Relaxed surfaces of CuCo2Se4 (Fd-3m)

Miller indices refer to the conventional cell with roughly a = 10.0 Å. A slab's termination, or an adsorbate's site, needn't be the most stable one. Unless it was free, the lattice is the bulk crystal's, which may come from another functional.

A (100) slab (16 Co, 8 Cu and 32 Se atoms), relaxed in RPBE with the first 26 atoms held:
56
Lattice="7.162 0 0 0 14.3241 0 0 0 24.2687" pbc="T T F"
Se 3.581 0.188 10.735
Se 3.581 3.393 10.735
Se 3.581 7.35 10.735
Se 3.581 10.555 10.735
Co 1.791 1.791 10.868
Co 5.372 1.791 10.868
Co 1.791 8.953 10.868
Co 5.372 8.953 10.868
Se 0 0.188 11.001
Se 0 3.393 11.001
Se 0 7.35 11.001
Se 0 10.555 11.001
Cu 3.581 5.372 12.134
Cu 3.581 12.534 12.134
Se 1.603 1.791 13.268
Se 5.559 1.791 13.268
Se 1.603 8.953 13.268
Se 5.559 8.953 13.268
Co 0 0 13.4
Co 0 3.581 13.4
Co 0 7.162 13.4
Co 0 10.743 13.4
Se 1.603 5.372 13.533
Se 5.559 5.372 13.533
Se 1.603 12.534 13.533
Se 5.559 12.534 13.533
Cu 0 1.791 7.477
Se 2.029 5.399 8.151
Se 5.133 5.399 8.151
Se 2.029 12.506 8.151
Se 5.133 12.506 8.151
Se 2.075 1.791 8.368
Se 5.087 1.791 8.368
Se 1.993 8.953 8.399
Se 5.169 8.953 8.399
Co 3.581 3.674 8.48
Co 3.581 7.175 8.506
Co 3.581 10.73 8.506
Co 3.581 14.231 8.48
Cu 0 5.381 9.496
Cu 0 12.524 9.496
Cu 3.581 8.953 14.73
Cu 3.581 1.791 14.807
Co 1.836 5.441 15.775
Co 5.326 5.441 15.775
Co 1.836 12.464 15.775
Co 5.326 12.464 15.775
Se 0 3.917 15.92
Se 0 7.011 15.858
Se 0 10.894 15.858
Se 0 13.988 15.92
Se 3.581 3.858 16.134
Se 3.581 6.964 16.1
Se 3.581 10.941 16.1
Se 3.581 14.047 16.134
Cu 0 1.791 16.699

A (100) slab with H added as an adsorbate (16 Co, 8 Cu, 1 H and 32 Se atoms), relaxed in RPBE with the first 41 atoms held:
57
Lattice="7.162 0 0 0 14.3241 0 0 0 24.2687" pbc="T T F"
Cu 0 1.791 6.227
Se 2.029 5.399 6.901
Se 5.133 5.399 6.901
Se 2.029 12.506 6.901
Se 5.133 12.506 6.901
Se 2.075 1.791 7.118
Se 5.087 1.791 7.118
Se 1.993 8.953 7.149
Se 5.169 8.953 7.149
Co 3.581 3.674 7.23
Co 3.581 14.231 7.23
Co 3.581 7.175 7.256
Co 3.581 10.73 7.256
Cu 0 5.381 8.246
Cu 0 12.524 8.246
Se 3.581 0.188 9.485
Se 3.581 3.393 9.485
Se 3.581 7.35 9.485
Se 3.581 10.555 9.485
Co 1.791 1.791 9.618
Co 5.372 1.791 9.618
Co 1.791 8.953 9.618
Co 5.372 8.953 9.618
Se 0 0.188 9.751
Se 0 3.393 9.751
Se 0 7.35 9.751
Se 0 10.555 9.751
Cu 3.581 5.372 10.884
Cu 3.581 12.534 10.884
Se 1.603 1.791 12.018
Se 5.559 1.791 12.018
Se 1.603 8.953 12.018
Se 5.559 8.953 12.018
Co 0 0 12.15
Co 0 3.581 12.15
Co 0 7.162 12.15
Co 0 10.743 12.15
Se 1.603 5.372 12.283
Se 5.559 5.372 12.283
Se 1.603 12.534 12.283
Se 5.559 12.534 12.283
Cu 3.581 2.001 13.481
Cu 3.581 8.951 13.475
Co 1.831 5.478 14.531
Co 5.331 5.478 14.531
Se 0 7.036 14.606
Se 0 10.883 14.586
Co 1.81 12.432 14.563
Co 5.352 12.432 14.563
Se 0 3.944 14.675
Se 0 13.96 14.72
Se 3.581 14.092 14.735
Se 3.581 6.99 14.868
Se 3.581 10.942 14.852
Se 3.581 3.896 14.962
Cu 0 1.798 15.372
H 3.581 0.123 16.187

A (100) slab with H added as an adsorbate (16 Co, 8 Cu, 1 H and 32 Se atoms), relaxed in RPBE with the first 41 atoms held:
57
Lattice="7.162 0 0 0 14.3241 0 0 0 24.2687" pbc="T T F"
Cu 0 1.791 6.32
Se 3.581 3.858 6.885
Se 3.581 6.964 6.918
Se 3.581 10.941 6.918
Se 3.581 14.047 6.885
Se 0 3.917 7.099
Se 0 13.988 7.099
Co 1.836 5.441 7.243
Co 5.326 5.441 7.243
Se 0 7.011 7.161
Se 0 10.894 7.161
Co 1.836 12.464 7.243
Co 5.326 12.464 7.243
Cu 3.581 1.791 8.212
Cu 3.581 8.953 8.289
Se 1.603 5.372 9.485
Se 5.559 5.372 9.485
Se 1.603 12.534 9.485
Se 5.559 12.534 9.485
Co 0 0 9.618
Co 0 3.581 9.618
Co 0 7.162 9.618
Co 0 10.743 9.618
Se 1.603 1.791 9.751
Se 5.559 1.791 9.751
Se 1.603 8.953 9.751
Se 5.559 8.953 9.751
Cu 3.581 5.372 10.884
Cu 3.581 12.534 10.884
Se 0 0.188 12.018
Se 0 3.393 12.018
Se 0 7.35 12.018
Se 0 10.555 12.018
Co 1.791 1.791 12.15
Co 5.372 1.791 12.15
Co 1.791 8.953 12.15
Co 5.372 8.953 12.15
Se 3.581 0.188 12.283
Se 3.581 3.393 12.283
Se 3.581 7.35 12.283
Se 3.581 10.555 12.283
Cu 6.98 5.372 13.459
Cu 0.011 12.527 13.516
Co 3.585 10.755 14.512
Co 3.578 14.212 14.543
Se 5.073 1.783 14.627
Co 3.571 3.617 14.586
Co 3.587 7.22 14.55
Se 5.16 8.95 14.61
Se 1.994 8.983 14.639
Se 2.069 1.756 14.678
Se 1.96 5.4 14.722
Se 5.075 5.386 14.915
Se 2.019 12.503 14.888
Se 5.151 12.508 14.872
Cu 7.142 1.75 15.518
H 1.566 5.39 16.162

A (100) slab with H added as an adsorbate (16 Co, 8 Cu, 1 H and 32 Se atoms), relaxed in RPBE with the first 41 atoms held:
57
Lattice="7.162 0 0 0 14.3241 0 0 0 24.2687" pbc="T T F"
Cu 0 1.791 6.227
Se 2.029 5.399 6.901
Se 5.133 5.399 6.901
Se 2.029 12.506 6.901
Se 5.133 12.506 6.901
Se 2.075 1.791 7.118
Se 5.087 1.791 7.118
Se 1.993 8.953 7.149
Se 5.169 8.953 7.149
Co 3.581 3.674 7.23
Co 3.581 14.231 7.23
Co 3.581 7.175 7.256
Co 3.581 10.73 7.256
Cu 0 5.381 8.246
Cu 0 12.524 8.246
Se 3.581 0.188 9.485
Se 3.581 3.393 9.485
Se 3.581 7.35 9.485
Se 3.581 10.555 9.485
Co 1.791 1.791 9.618
Co 5.372 1.791 9.618
Co 1.791 8.953 9.618
Co 5.372 8.953 9.618
Se 0 0.188 9.751
Se 0 3.393 9.751
Se 0 7.35 9.751
Se 0 10.555 9.751
Cu 3.581 5.372 10.884
Cu 3.581 12.534 10.884
Se 1.603 1.791 12.018
Se 5.559 1.791 12.018
Se 1.603 8.953 12.018
Se 5.559 8.953 12.018
Co 0 0 12.15
Co 0 3.581 12.15
Co 0 7.162 12.15
Co 0 10.743 12.15
Se 1.603 5.372 12.283
Se 5.559 5.372 12.283
Se 1.603 12.534 12.283
Se 5.559 12.534 12.283
Cu 3.581 1.794 13.528
Cu 3.581 8.944 13.48
Cu 0 1.806 14.07
Co 1.829 5.404 14.519
Co 5.333 5.404 14.519
Se 0 6.995 14.619
Se 0 10.928 14.592
Co 1.866 12.491 14.556
Co 5.296 12.491 14.556
Se 3.581 3.839 14.837
Se 3.581 6.943 14.838
Se 3.581 14.038 14.813
Se 3.581 10.944 14.864
Se 0 13.975 14.95
Se 0 3.948 14.999
H 0 9.489 15.1
